Computed properties of Ba2ScNaO4 (P4/mmm)

Ba2ScNaO4 was derived from Ba2ScAgO4 (P4/mmm; itself a constructed crystal) by replacing Ag by Na.

How was it computed?
The geometry is from r2SCAN (our DFT code, 500 eV cutoff) under symmetry constraints. Single-point runs followed with the hybrid HSE06 (VASP). Values from PBEsol (VASP) follow a separate relaxation.

Computing times, on virtual CPUs of a shared AMD EPYC server
Method | k-points | One run
r2SCAN (our DFT code) | 6×6×3 | 28 s on 1 CPU
PBEsol (VASP) | 6×6×3 | not given
r2SCAN+D3(BJ)-ATM (our DFT code) | 6×6×3 | 15 s on 1 CPU
SCAN+rVV10 (VASP) | 6×6×3 | not given
r2SCAN0 (VASP) | 4×4×2 | not given
HSE06 (VASP) | 4×4×2 | not given
One run is the wall time to compute the 8-atom cell from scratch, at fixed geometry with those k-points, plus any analysis of its bands, orbitals and charges, which differs between methods.

A machine-learned potential finds that this structure, once disturbed, distorts and gains at least 10 meV per atom.

Where are the atoms?
The crystal is tetragonal (P4/mmm). Its primitive cell in fractional coordinates:
a, b, c = 4.12, 4.12, 8.805 Å; α, β, γ = 90°, 90°, 90°
O 0 0.5 0.5
O 0.5 0 0.5
O 0 0 0.2447
O 0 0 0.7553
Sc 0 0 0.5
Na 0 0 0
Ba 0.5 0.5 0.2938
Ba 0.5 0.5 0.7062

Ba has 8 O at 2.75 to 2.95 Å; Sc has 6 O at 2.06 to 2.25 Å.

What does the calculation predict?
Property | r2SCAN | HSE06 | PBEsol
Band gap (eV) | 1.16 | 1.99 | 0.84
Formation energy (eV/atom) | −2.791 | n/a | −2.656
Volume per atom (Å³) | 18.69 | n/a | 18.39
Bulk modulus (GPa) | n/a | n/a | 71
Harmonic-mean electron mass (m_e) | 0.506 | n/a | 0.417
Shear modulus (GPa) | n/a | n/a | 24

In r2SCAN the gap is direct; the valence edge is mainly O p. r2SCAN0 typically makes a semiconductor's gap 0.7 eV too wide. The hybrid r2SCAN0 in the program VASP disagrees on the band gap, giving 2.81 eV.

What is known of its stability?
At 0 K, r2SCAN finds no imaginary vibration at the zone centre.